Relaxed structures from a DFT study of these cases:
- the reaction In* + 3 HCl(g) + 2 PMe3(g) → In vacancy holding 3 H + InCl3(PMe3)2(g) at a top In atom (originally bonded to 5 O) on bare bixbyite In2O3(111)
- a top In atom (originally bonded to 5 O) carrying 3 Cl and 1 PMe3 (the surface has 3 H on its O atoms) on bare bixbyite In2O3(111)
- a top In atom (originally bonded to 5 O) carrying 3 Cl and 2 PMe3 (the surface has 3 H on its O atoms) on bare bixbyite In2O3(111)
- the reaction InCl3(PMe3)* + PMe3(g) → InCl3(PMe3)2* at a top In atom (originally bonded to 5 O) on bare bixbyite In2O3(111)
- the reaction InCl3(PMe3)2* + 3 H* (on O) → In vacancy holding 3 H + InCl3(PMe3)2(g) at a top In atom (originally bonded to 5 O) on bare bixbyite In2O3(111)
- the etch reaction 1/2 In2O3(s) + 3 HCl(g) + 2 PMe3(g) → InCl3(PMe3)2(g) + 1.5 H2O(g) of bulk In2O3 (Ia-3)

They can include metastable forms and reference structures, such as a clean host or a free molecule. Learned potentials proposed many of the starting structures, and made any amorphous part.

A slab (C6Cl3H21In48O72P2), relaxed in r2SCAN+rVV10 with the first 40 atoms held:
152
Lattice="14.3236 0 0 -7.1618 12.4046 0 0 0 27.5" pbc="T T F"
O -0.072 6.263 6
O 1.769 9.211 6
O -1.705 9.331 6
O 3.417 6.011 6.369
O -3.668 6.436 6.37
O 0.243 12.359 6.369
O 10.505 0.03 6.508
O 8.788 2.981 6.468
O 1.933 3.287 6.508
O 5.347 3.3 6.468
O 7.343 6.12 6.468
O 9.039 9.083 6.508
In -0.003 8.268 6.784
In 6.966 1.944 6.857
In 9.152 5.06 6.857
In 5.36 5.396 6.857
In -1.804 5.543 6.966
In 3.259 8.071 6.965
In -1.463 11.191 6.966
In 10.611 2.016 7.104
In 3.6 2.203 7.105
In 1.517 5.307 7.093
In 7.267 8.181 7.105
In -3.327 8.433 7.094
In 1.802 11.065 7.093
In 0.326 2.225 7.333
In -5.4 11.005 7.333
In 5.066 11.575 7.333
O 1.904 0.682 7.372
O 12.775 1.308 7.37
O 6.798 10.41 7.373
O 5.116 0.781 7.595
O 11.085 4.04 7.595
O 5.277 7.579 7.595
O -0.346 4.232 7.854
O 3.665 9.989 7.854
O -3.326 10.585 7.854
O 1.596 7.308 8.069
O -1.633 7.364 8.07
O 0.03 10.133 8.069
O 7.191 2.215 8.978
O 5.463 5.025 8.984
O 8.816 5.163 8.958
O 10.513 1.826 9.222
O 3.525 2.384 9.24
O 7.483 8.198 9.235
O 1.914 4.873 9.319
O 1.979 11.648 9.341
O -3.907 8.316 9.382
O 0.32 1.987 9.469
O -5.592 11.16 9.475
O 5.278 11.68 9.461
In 10.539 4.001 9.747
In 5.355 1.245 9.75
In 12.585 1.363 9.802
In 5.571 7.119 9.785
In 6.854 10.222 9.825
In 2.059 0.852 9.874
In 0.002 4.139 9.971
In 7.19 4.162 9.986
In 3.579 10.337 9.97
In -3.588 10.356 9.987
In 1.731 6.907 10.125
In -2.041 7.449 10.119
In 0.314 10.445 10.096
In 8.726 1.148 10.165
In 3.762 4.293 10.184
In 8.975 6.995 10.183
O -0.337 6.269 10.482
O 1.869 9.016 10.465
O -1.567 9.546 10.497
O -1.944 3.393 10.564
O 5.191 9.04 10.579
O -3.244 12.384 10.608
O 6.849 0.045 10.719
O 10.845 5.896 10.71
O 3.782 6.455 10.743
O 8.876 3.23 10.999
O 7.111 6.082 11.002
O 5.608 3.057 11.053
O 12.737 0.949 11.841
O 1.698 0.969 11.933
O 7.141 10.554 11.87
H 5.368 3.143 11.989
O 0.296 4.028 12.078
O -3.841 10.13 12.126
O 3.495 10.66 12.093
O 3.22 4.124 12.176
O 9.115 0.684 12.257
O 9.221 7.513 12.343
O 1.488 6.989 12.466
In -0.331 6.019 12.641
O -1.911 7.596 12.606
In 2.11 9.067 12.603
In -1.783 9.681 12.621
O 0.362 10.232 12.647
In -1.512 2.957 12.824
In 10.741 6.094 12.838
In -0.001 12.38 12.823
In 11.094 0.167 12.946
In 3.499 6.093 12.941
In 5.342 9.559 12.86
In 8.621 9.504 12.981
In -3.873 12.284 12.954
In 0.015 0.014 13.113
In 1.798 2.852 13.096
In 9.093 2.89 13.082
In 7.414 6.386 13.084
O 3.799 8.164 13.398
O -1.876 11.638 13.438
O -1.957 4.97 13.451
O 8.997 4.982 13.474
O 5.527 5.55 13.515
O 10.964 2.211 13.624
O 6.95 8.354 13.611
O 7.328 1.893 13.723
O 5.41 11.441 13.928
O 0.01 1.985 13.952
O -5.487 11.321 14.014
O 3.236 1.677 14.142
H 5.512 4.885 14.231
H 6.687 2.297 14.355
Cl 2.099 4.881 14.912
H -1.17 11.831 15.49
Cl 5.682 3.345 15.726
H 13.481 0.547 15.752
H -0.494 3.273 16.006
H -3.937 10.929 16.002
In 3.37 2.273 16.121
H -6.688 11.829 16.084
C 14.179 0.212 16.517
C -1.016 12.138 16.529
H 6.788 0.615 16.554
C -0.226 3.06 17.04
C -3.621 11.041 17.043
P 0.879 1.621 17.051
H -0.561 11.326 17.101
P 4.522 0.159 17.21
H -3.051 10.167 17.366
H 6.455 12.222 17.365
H 0.301 3.914 17.466
H -1.126 2.846 17.621
H -4.525 11.117 17.648
Cl 3.332 3.686 18.131
C 1.06 1.27 18.838
H 1.561 0.311 18.984
C 4.821 0.384 18.985
H 5.491 1.235 19.112
H 0.068 1.206 19.29
H 1.64 2.056 19.316
H -1.893 11.895 19.424
H 3.889 0.624 19.495

A slab (C6Cl3H21In48O72P2), relaxed in r2SCAN+rVV10 with the first 40 atoms held:
152
Lattice="14.3236 0 0 -7.1618 12.4046 0 0 0 27.5" pbc="T T F"
O -0.072 6.263 6
O 1.769 9.211 6
O -1.705 9.331 6
O 3.417 6.011 6.369
O -3.668 6.436 6.37
O 0.243 12.359 6.369
O 10.505 0.03 6.508
O 8.788 2.981 6.468
O 1.933 3.287 6.508
O 5.347 3.3 6.468
O 7.343 6.12 6.468
O 9.039 9.083 6.508
In -0.003 8.268 6.784
In 6.966 1.944 6.857
In 9.152 5.06 6.857
In 5.36 5.396 6.857
In -1.804 5.543 6.966
In 3.259 8.071 6.965
In -1.463 11.191 6.966
In 10.611 2.016 7.104
In 3.6 2.203 7.105
In 1.517 5.307 7.093
In 7.267 8.181 7.105
In -3.327 8.433 7.094
In 1.802 11.065 7.093
In 0.326 2.225 7.333
In -5.4 11.005 7.333
In 5.066 11.575 7.333
O 1.904 0.682 7.372
O 12.775 1.308 7.37
O 6.798 10.41 7.373
O 5.116 0.781 7.595
O 11.085 4.04 7.595
O 5.277 7.579 7.595
O -0.346 4.232 7.854
O 3.665 9.989 7.854
O -3.326 10.585 7.854
O 1.596 7.308 8.069
O -1.633 7.364 8.07
O 0.03 10.133 8.069
O 7.191 2.215 8.979
O 5.463 5.024 8.984
O 8.817 5.163 8.958
O 10.513 1.826 9.222
O 3.525 2.383 9.24
O 7.483 8.198 9.235
O 1.914 4.873 9.32
O 1.979 11.648 9.341
O -3.907 8.316 9.382
O 0.32 1.987 9.468
O -5.592 11.16 9.475
O 5.278 11.68 9.462
In 5.354 1.245 9.75
In 10.539 4.001 9.747
In 12.585 1.363 9.802
In 5.571 7.119 9.785
In 6.854 10.221 9.824
In 2.059 0.852 9.873
In 0.001 4.139 9.971
In 7.19 4.162 9.986
In 3.579 10.337 9.97
In -3.588 10.355 9.987
In 1.731 6.907 10.125
In -2.041 7.449 10.119
In 0.314 10.444 10.096
In 8.726 1.148 10.164
In 3.762 4.293 10.185
In 8.975 6.995 10.183
O -0.338 6.268 10.483
O 1.869 9.016 10.464
O -1.567 9.545 10.497
O -1.944 3.393 10.564
O 5.191 9.04 10.579
O -3.244 12.383 10.609
O 6.848 0.044 10.718
O 10.845 5.895 10.71
O 3.782 6.454 10.744
O 8.877 3.23 10.999
O 7.111 6.082 11.003
O 5.609 3.056 11.053
O 12.739 0.949 11.842
O 1.697 0.97 11.932
O 7.141 10.553 11.869
H 5.367 3.143 11.988
O 0.296 4.027 12.078
O -3.841 10.129 12.125
O 3.495 10.66 12.092
O 3.221 4.122 12.177
O 9.115 0.683 12.256
O 9.22 7.512 12.344
O 1.488 6.989 12.464
In -0.33 6.018 12.643
O -1.911 7.596 12.608
In 2.111 9.066 12.603
In -1.782 9.68 12.621
O 0.363 10.232 12.647
In -1.511 2.956 12.826
In 10.741 6.093 12.838
In 0 12.38 12.822
In 11.094 0.166 12.945
In 3.498 6.092 12.942
In 5.342 9.558 12.859
In -3.872 12.281 12.949
In 8.621 9.503 12.981
In 0.015 0.015 13.112
In 1.798 2.852 13.098
In 9.094 2.89 13.082
In 7.414 6.385 13.084
O 3.799 8.164 13.398
O -1.875 11.637 13.439
O -1.957 4.969 13.451
O 8.998 4.981 13.476
O 5.527 5.55 13.517
O 10.964 2.21 13.625
O 6.95 8.353 13.611
O 7.328 1.893 13.722
O 5.41 11.44 13.927
O 0.011 1.985 13.954
O -5.487 11.32 14.013
O 3.242 1.675 14.136
H 5.512 4.883 14.232
H 6.687 2.297 14.353
Cl 2.092 4.886 14.908
H -1.126 11.843 15.477
H 13.483 0.547 15.743
Cl 5.681 3.34 15.728
H -0.468 3.26 16.039
H -3.853 10.886 15.975
In 3.378 2.243 16.12
H -6.709 11.801 16.078
C 14.17 0.195 16.51
H 6.812 0.645 16.535
C -0.972 12.154 16.514
C -3.554 11.004 17.02
P 0.894 1.581 17.053
C -0.195 3.033 17.069
H -0.497 11.353 17.085
P 4.558 0.139 17.198
H -2.972 10.14 17.35
H 6.434 12.214 17.354
H 0.345 3.876 17.501
H -4.468 11.063 17.612
H -1.093 2.822 17.654
Cl 3.334 3.654 18.131
C 1.092 1.198 18.832
H 1.56 0.22 18.951
C 4.85 0.356 18.976
H 5.472 1.242 19.114
H 0.106 1.16 19.301
H 1.706 1.957 19.313
H -1.813 11.887 19.399
H 3.908 0.533 19.492

A slab (C6Cl3H21In48O72P2), relaxed in r2SCAN+rVV10 with the first 40 atoms held:
152
Lattice="14.3236 0 0 -7.1618 12.4046 0 0 0 27.5" pbc="T T F"
O -0.072 6.263 6
O 1.769 9.211 6
O -1.705 9.331 6
O 3.417 6.011 6.369
O -3.668 6.436 6.37
O 0.243 12.359 6.369
O 10.505 0.03 6.508
O 8.788 2.981 6.468
O 1.933 3.287 6.508
O 5.347 3.3 6.468
O 7.343 6.12 6.468
O 9.039 9.083 6.508
In -0.003 8.268 6.784
In 6.966 1.944 6.857
In 9.152 5.06 6.857
In 5.36 5.396 6.857
In -1.804 5.543 6.966
In 3.259 8.071 6.965
In -1.463 11.191 6.966
In 10.611 2.016 7.104
In 3.6 2.203 7.105
In 1.517 5.307 7.093
In 7.267 8.181 7.105
In -3.327 8.433 7.094
In 1.802 11.065 7.093
In 0.326 2.225 7.333
In -5.4 11.005 7.333
In 5.066 11.575 7.333
O 1.904 0.682 7.372
O 12.775 1.308 7.37
O 6.798 10.41 7.373
O 5.116 0.781 7.595
O 11.085 4.04 7.595
O 5.277 7.579 7.595
O -0.346 4.232 7.854
O 3.665 9.989 7.854
O -3.326 10.585 7.854
O 1.596 7.308 8.069
O -1.633 7.364 8.07
O 0.03 10.133 8.069
O 7.246 2.192 8.95
O 5.435 5.055 8.977
O 8.792 5.149 8.96
O 10.521 1.817 9.23
O 3.478 2.387 9.246
O 7.477 8.206 9.233
O 1.957 4.848 9.409
O -3.925 8.299 9.352
O 1.982 11.634 9.365
O 0.306 1.991 9.467
O -5.602 11.149 9.473
O 5.277 11.676 9.465
In 2.053 0.842 9.818
In 5.365 1.315 9.789
In 12.579 1.361 9.813
In 10.513 3.988 9.757
In 5.58 7.109 9.761
In 6.843 10.216 9.819
In 0.006 4.144 9.967
In 7.14 4.121 10.001
In -3.59 10.34 9.957
In 3.573 10.327 9.968
In 1.751 6.891 10.104
In -2.056 7.445 10.105
In 0.306 10.442 10.111
In 8.719 1.148 10.182
In 8.962 6.976 10.161
In 3.828 4.228 10.332
O -0.309 6.298 10.488
O 1.89 8.971 10.484
O -1.595 9.53 10.461
O -1.937 3.407 10.564
O 5.178 9.022 10.586
O -3.256 12.378 10.592
O 6.837 0.047 10.713
O 10.847 5.895 10.702
O 3.79 6.443 10.763
O 5.567 3.086 11.042
O 8.88 3.239 11.014
O 7.093 6.086 10.996
O 1.645 0.957 11.879
O 12.724 0.952 11.862
O 7.102 10.566 11.873
O 0.289 4.056 12.094
O -3.86 10.098 12.086
O 3.489 10.68 12.089
O 9.078 0.729 12.291
O 9.201 7.545 12.316
O 3.16 4.245 12.439
H 6.402 2.51 12.501
O 0.325 10.223 12.476
In -0.367 6.06 12.62
O -1.939 7.6 12.59
In 2.078 9.116 12.626
In -1.789 9.677 12.589
O 1.481 7 12.662
In -1.537 2.978 12.805
In 10.715 6.098 12.824
In 5.333 9.61 12.846
In -3.868 12.21 12.802
In -0.017 12.397 12.844
In 3.56 6.263 12.873
In 11.038 0.192 12.957
In 1.75 2.781 12.993
In 8.599 9.517 12.97
In 14.305 0.025 13.132
In 8.993 2.904 13.133
In 7.409 6.424 13.056
O 6.925 2.141 13.266
H 5.473 4.64 13.298
O 8.968 5.031 13.423
O -1.889 11.611 13.416
O -1.966 4.99 13.453
O 3.788 8.252 13.464
O 10.941 2.251 13.57
O 5.504 5.568 13.58
O 6.918 8.371 13.622
H 4.21 2.192 13.653
O 3.418 1.69 13.887
O -5.485 11.366 13.947
O 0.032 2.019 13.959
O 5.373 11.479 13.964
Cl 1.382 11.671 15.092
H 5.853 2.721 15.164
H 11.715 2.037 15.542
H -1.95 12.145 15.538
Cl 8.811 3.105 15.899
H 4.675 11.431 15.982
H 4.358 2.848 16.14
C 5.449 2.812 16.175
H 13.13 1.68 16.568
C 12.077 1.969 16.573
H 5.854 3.72 16.622
C -2.161 12.369 16.588
H 3.935 0.188 16.685
In 8.527 0.853 17.023
H 11.954 2.952 17.03
P 5.979 1.379 17.136
C 4.563 11.53 17.069
H -1.901 11.505 17.201
P 11.084 0.764 17.474
H 3.888 10.765 17.454
H 5.551 11.409 17.521
C 5.458 1.703 18.843
H 4.38 1.875 18.871
Cl 1.047 11.796 19
C 11.429 1.01 19.237
H 5.971 2.585 19.226
H 12.502 0.919 19.416
H 5.718 0.847 19.464
H 11.097 2.002 19.547
H 10.888 0.262 19.815

A slab (C6Cl3H21In48O72P2), relaxed in r2SCAN+rVV10 with the first 40 atoms held:
152
Lattice="14.3236 0 0 -7.1618 12.4046 0 0 0 27.5" pbc="T T F"
O -0.072 6.263 6
O 1.769 9.211 6
O -1.705 9.331 6
O 3.417 6.011 6.369
O -3.668 6.436 6.37
O 0.243 12.359 6.369
O 10.505 0.03 6.508
O 8.788 2.981 6.468
O 1.933 3.287 6.508
O 5.347 3.3 6.468
O 7.343 6.12 6.468
O 9.039 9.083 6.508
In -0.003 8.268 6.784
In 6.966 1.944 6.857
In 9.152 5.06 6.857
In 5.36 5.396 6.857
In -1.804 5.543 6.966
In 3.259 8.071 6.965
In -1.463 11.191 6.966
In 10.611 2.016 7.104
In 3.6 2.203 7.105
In 1.517 5.307 7.093
In 7.267 8.181 7.105
In -3.327 8.433 7.094
In 1.802 11.065 7.093
In 0.326 2.225 7.333
In -5.4 11.005 7.333
In 5.066 11.575 7.333
O 1.904 0.682 7.372
O 12.775 1.308 7.37
O 6.798 10.41 7.373
O 5.116 0.781 7.595
O 11.085 4.04 7.595
O 5.277 7.579 7.595
O -0.346 4.232 7.854
O 3.665 9.989 7.854
O -3.326 10.585 7.854
O 1.596 7.308 8.069
O -1.633 7.364 8.07
O 0.03 10.133 8.069
O 7.207 2.216 8.948
O 8.804 5.191 8.941
O 5.423 5.017 9.003
O 10.528 1.822 9.217
O 7.475 8.203 9.235
O 3.529 2.403 9.27
O 1.979 11.635 9.328
O 1.932 4.86 9.394
O -3.926 8.304 9.352
O 0.307 1.991 9.472
O -5.606 11.152 9.47
O 5.278 11.682 9.467
In 10.534 4.004 9.743
In 2.048 0.844 9.83
In 5.368 1.252 9.754
In 12.571 1.358 9.842
In 5.58 7.116 9.766
In 6.839 10.219 9.82
In -0.009 4.145 9.975
In 7.182 4.155 9.953
In -3.597 10.339 9.964
In 3.568 10.341 9.972
In 8.72 1.148 10.136
In 1.727 6.914 10.112
In -2.058 7.457 10.113
In 0.304 10.458 10.119
In 8.966 6.992 10.175
In 3.774 4.263 10.31
O -0.321 6.295 10.483
O 1.882 8.988 10.488
O -1.597 9.542 10.459
O -1.94 3.407 10.574
O 5.175 9.025 10.576
O -3.271 12.379 10.584
O 6.835 0.052 10.694
O 10.844 5.9 10.71
O 3.783 6.45 10.747
O 8.885 3.273 10.942
O 7.087 6.077 10.999
O 5.62 3.054 11.082
O 1.647 0.961 11.889
O 12.682 0.969 11.898
O 7.098 10.574 11.868
H 6.018 2.775 11.973
O 0.284 4.061 12.102
O -3.865 10.098 12.09
O 3.498 10.679 12.088
O 9.118 0.72 12.171
O 9.197 7.531 12.327
O 3.176 4.239 12.4
O 0.33 10.266 12.486
In -0.374 6.066 12.619
O 1.481 7.003 12.625
O -1.939 7.612 12.575
In 2.07 9.143 12.636
In -1.775 9.699 12.591
In -1.572 2.977 12.843
In 10.703 6.085 12.837
In 5.326 9.618 12.845
In -3.874 12.209 12.831
In 7.154 0.09 12.87
In 3.561 6.267 12.863
In 10.989 0.193 13.02
In 1.745 2.786 12.996
In 8.931 2.874 13.037
In 8.591 9.519 12.97
In 14.287 0.031 13.139
In 7.41 6.408 13.071
O 6.968 2.166 13.241
O -1.89 11.635 13.393
H 5.483 4.633 13.475
O -1.968 4.998 13.457
O 8.957 5.001 13.46
O 3.78 8.252 13.453
O 10.867 2.282 13.612
O 5.493 5.591 13.611
O 6.91 8.365 13.596
H 4.227 2.156 13.787
O 3.389 1.692 13.915
O -5.503 11.365 13.948
O 0.021 2.026 13.958
O 5.369 11.477 13.965
Cl 1.644 11.939 15.021
H 6.176 2.599 15.104
H -1.778 12.119 15.532
H 11.805 1.797 15.582
H 4.753 11.161 15.972
C 5.838 2.772 16.135
H 4.761 2.954 16.156
H 13.263 1.451 16.542
H 6.373 3.629 16.546
H 4.12 0.251 16.649
C 12.204 1.712 16.595
C -1.99 12.369 16.574
P 6.222 1.32 17.135
H 12.074 2.678 17.084
C 4.728 11.247 17.064
H -1.796 11.498 17.202
In 8.729 0.785 17.417
H 5.748 11.129 17.437
P 11.274 0.475 17.523
H 4.088 10.479 17.498
Cl 9.05 3.145 18.059
C 5.664 1.712 18.813
H 4.606 1.981 18.797
Cl 1.123 11.507 19.11
H 6.251 2.547 19.196
C 11.706 0.712 19.266
H 12.79 0.671 19.39
H 5.819 0.846 19.456
H 11.334 1.682 19.597
H 4.074 12.334 19.863

A slab (C6Cl3H21In48O72P2), relaxed in r2SCAN+rVV10 with the first 40 atoms held:
152
Lattice="14.3236 0 0 -7.1618 12.4046 0 0 0 27.5" pbc="T T F"
O -0.072 6.263 6
O 1.769 9.211 6
O -1.705 9.331 6
O 3.417 6.011 6.369
O -3.668 6.436 6.37
O 0.243 12.359 6.369
O 10.505 0.03 6.508
O 8.788 2.981 6.468
O 1.933 3.287 6.508
O 5.347 3.3 6.468
O 7.343 6.12 6.468
O 9.039 9.083 6.508
In -0.003 8.268 6.784
In 6.966 1.944 6.857
In 9.152 5.06 6.857
In 5.36 5.396 6.857
In -1.804 5.543 6.966
In 3.259 8.071 6.965
In -1.463 11.191 6.966
In 10.611 2.016 7.104
In 3.6 2.203 7.105
In 1.517 5.307 7.093
In 7.267 8.181 7.105
In -3.327 8.433 7.094
In 1.802 11.065 7.093
In 0.326 2.225 7.333
In -5.4 11.005 7.333
In 5.066 11.575 7.333
O 1.904 0.682 7.372
O 12.775 1.308 7.37
O 6.798 10.41 7.373
O 5.116 0.781 7.595
O 11.085 4.04 7.595
O 5.277 7.579 7.595
O -0.346 4.232 7.854
O 3.665 9.989 7.854
O -3.326 10.585 7.854
O 1.596 7.308 8.069
O -1.633 7.364 8.07
O 0.03 10.133 8.069
O 8.779 5.151 8.943
O 7.237 2.178 8.955
O 5.432 5.056 8.978
O 10.522 1.811 9.218
O 3.496 2.391 9.244
O 7.481 8.205 9.23
O -3.917 8.287 9.34
O 1.96 4.84 9.413
O 1.959 11.613 9.359
O 0.285 1.983 9.463
O -5.592 11.154 9.468
O 5.286 11.67 9.478
In 10.526 3.994 9.735
In 2.05 0.853 9.753
In 5.389 1.328 9.81
In 5.583 7.115 9.764
In 6.86 10.21 9.837
In 12.559 1.349 9.858
In -3.574 10.321 9.935
In -0.001 4.132 9.967
In 7.134 4.133 9.99
In 3.569 10.329 9.99
In 8.724 1.132 10.147
In 1.75 6.903 10.107
In -2.044 7.434 10.118
In 0.272 10.433 10.129
In 8.97 6.97 10.151
In 3.827 4.233 10.329
O -0.285 6.268 10.461
O 1.87 8.985 10.53
O -1.611 9.542 10.502
O -1.947 3.393 10.585
O 5.192 9.024 10.602
O -3.247 12.392 10.557
O 10.83 5.874 10.695
O 6.834 0.044 10.803
O 3.788 6.443 10.762
O 8.877 3.263 10.958
O 7.1 6.09 10.996
O 5.576 3.1 11.07
O 1.626 0.996 11.813
O 12.663 0.952 11.921
O 7.182 10.522 11.891
O -3.846 10.149 12.039
O 0.27 4.033 12.099
O 3.503 10.673 12.107
O 9.162 0.768 12.193
O 9.218 7.531 12.299
O -1.926 7.522 12.416
O 3.164 4.235 12.454
O 0.23 10.181 12.532
H 6.493 2.451 12.635
In -0.357 6.037 12.603
In -3.9 12.242 12.636
O 1.477 7.01 12.681
In 2.069 9.154 12.69
In -1.86 9.597 12.69
In 10.73 6.101 12.832
In -1.564 2.957 12.868
In 3.548 6.274 12.871
In 5.368 9.588 12.863
In 0.15 12.332 12.92
In 1.741 2.788 12.972
In 9.073 2.894 13.01
In 14.294 0.012 13.062
In 11.006 0.14 13.135
H 5.488 4.674 13.068
In 7.438 6.427 13.052
In 8.695 9.498 13.052
O 7.041 2.089 13.377
O -1.961 4.979 13.465
O 8.977 4.991 13.47
O 5.52 5.547 13.495
O 3.804 8.247 13.468
H 4.2 2.147 13.649
O -1.915 11.677 13.605
O 10.918 2.246 13.698
O 6.98 8.371 13.679
O 3.42 1.624 13.883
O -5.426 11.445 13.92
O 0.066 1.987 13.962
O 5.457 11.429 13.974
Cl 1.798 11.667 14.829
Cl -3.244 9.018 14.899
H 5.519 3.43 14.99
In -2.577 11.728 15.603
H 1.017 1.076 15.743
H 7.751 1.827 15.663
H 7.482 10.696 15.719
H 3.989 3.361 15.885
C 5.072 3.285 15.973
H 8.639 9.45 16.239
C 8.169 10.395 16.507
P 5.55 1.653 16.601
H 5.447 4.065 16.64
C 1.416 0.859 16.739
C 7.359 1.712 16.67
P -4.893 11.67 16.767
H 2.111 1.654 17.014
H 7.741 0.781 17.087
Cl -1.098 10.694 17.203
H 7.67 2.56 17.283
H 7.626 10.27 17.446
H 0.592 0.842 17.456
C 5.106 1.73 18.368
H 4.031 1.854 18.497
C -4.459 11.389 18.517
H -4.014 10.398 18.61
H 5.613 2.58 18.828
H 5.429 0.81 18.856
H -3.728 12.112 18.868
H -5.356 11.447 19.136

A slab (C6Cl3H21In48O72P2), relaxed in r2SCAN+rVV10 with the first 40 atoms held:
152
Lattice="14.3236 0 0 -7.1618 12.4046 0 0 0 27.5" pbc="T T F"
O -0.072 6.263 6
O 1.769 9.211 6
O -1.705 9.331 6
O 3.417 6.011 6.369
O -3.668 6.436 6.37
O 0.243 12.359 6.369
O 10.505 0.03 6.508
O 8.788 2.981 6.468
O 1.933 3.287 6.508
O 5.347 3.3 6.468
O 7.343 6.12 6.468
O 9.039 9.083 6.508
In -0.003 8.268 6.784
In 6.966 1.944 6.857
In 9.152 5.06 6.857
In 5.36 5.396 6.857
In -1.804 5.543 6.966
In 3.259 8.071 6.965
In -1.463 11.191 6.966
In 10.611 2.016 7.104
In 3.6 2.203 7.105
In 1.517 5.307 7.093
In 7.267 8.181 7.105
In -3.327 8.433 7.094
In 1.802 11.065 7.093
In 0.326 2.225 7.333
In -5.4 11.005 7.333
In 5.066 11.575 7.333
O 1.904 0.682 7.372
O 12.775 1.308 7.37
O 6.798 10.41 7.373
O 5.116 0.781 7.595
O 11.085 4.04 7.595
O 5.277 7.579 7.595
O -0.346 4.232 7.854
O 3.665 9.989 7.854
O -3.326 10.585 7.854
O 1.596 7.308 8.069
O -1.633 7.364 8.07
O 0.03 10.133 8.069
O 7.24 2.184 8.946
O 8.77 5.148 8.938
O 5.426 5.058 8.969
O 10.526 1.806 9.223
O 7.474 8.206 9.232
O 3.476 2.372 9.251
O 1.959 4.843 9.4
O -3.921 8.3 9.355
O 1.97 11.635 9.36
O 0.305 1.985 9.468
O -5.582 11.134 9.479
O 5.277 11.681 9.472
In 10.523 3.981 9.727
In 2.051 0.828 9.805
In 5.365 1.321 9.79
In 12.578 1.364 9.833
In 5.575 7.117 9.759
In 6.844 10.219 9.81
In 0.001 4.141 9.967
In 7.129 4.127 9.97
In -3.555 10.324 9.972
In 3.568 10.332 9.98
In 1.744 6.897 10.106
In 8.959 6.965 10.137
In -2.054 7.438 10.114
In 0.297 10.459 10.123
In 8.721 1.143 10.167
In 3.821 4.239 10.313
O -0.299 6.273 10.461
O 1.891 8.981 10.488
O -1.58 9.543 10.501
O -1.941 3.403 10.573
O 5.183 9.032 10.593
O -3.244 12.367 10.613
O 10.814 5.863 10.666
O 6.825 0.081 10.761
O 3.791 6.45 10.751
O 5.557 3.1 11.029
O 8.88 3.25 10.955
O 7.084 6.076 10.988
O 1.634 0.935 11.864
O 12.717 0.977 11.892
O 7.125 10.57 11.861
O 0.279 4.052 12.098
O -3.788 10.08 12.133
O 3.487 10.691 12.109
O 9.127 0.744 12.268
O 9.191 7.518 12.285
H 6.452 2.599 12.424
O 3.159 4.258 12.421
O -1.992 7.519 12.388
O 0.342 10.304 12.431
In -0.376 6.061 12.607
O 1.472 7.009 12.613
In 2.058 9.13 12.635
In -1.714 9.59 12.678
In 10.708 6.061 12.784
In -3.855 12.192 12.762
In 7.181 0.04 12.882
In 1.759 2.781 12.947
In -1.534 2.979 12.861
In 3.553 6.275 12.859
In 8.612 9.507 12.92
In 5.333 9.611 12.854
In 11.059 0.2 13.011
In 9.033 2.898 13.024
In 7.409 6.415 13.041
In -0.013 0.025 13.123
O 6.967 2.223 13.193
H 4.265 2.244 13.265
H 5.472 4.651 13.32
O -1.967 4.991 13.465
O 8.964 4.998 13.471
O 3.779 8.256 13.453
O 10.921 2.271 13.633
O 5.5 5.584 13.582
O 6.94 8.374 13.617
O -1.903 11.585 13.644
O 3.562 1.726 13.686
O -5.453 11.363 13.942
O 0.085 2.012 13.961
O 5.411 11.467 13.952
H -3.904 8.63 14.442
H 5.643 2.617 14.985
Cl -0.894 8.878 15.041
Cl 0.775 12.289 15.27
H 9.04 8.17 15.498
C -4.214 8.4 15.464
H 2.295 0.966 15.657
H -3.639 7.526 15.775
In -1.674 11.317 15.825
C 5.428 2.697 16.049
H -5.808 11.028 16.069
H 2.533 2.594 16.31
H 4.868 3.611 16.256
C 2.724 1.533 16.48
H 6.382 2.73 16.578
P -3.816 9.796 16.583
P 4.52 1.247 16.652
C -5.422 10.549 16.971
H 8.205 9.783 17.319
H 2.235 1.239 17.409
H -5.292 11.291 17.76
H -2.427 8.401 17.972
Cl -0.705 10.875 18.028
C -3.372 8.923 18.114
H -4.163 8.214 18.37
C 4.764 1.35 18.451
H 5.822 1.246 18.684
H 4.387 2.308 18.816
H 4.236 0.537 18.948
H -3.236 9.64 18.921
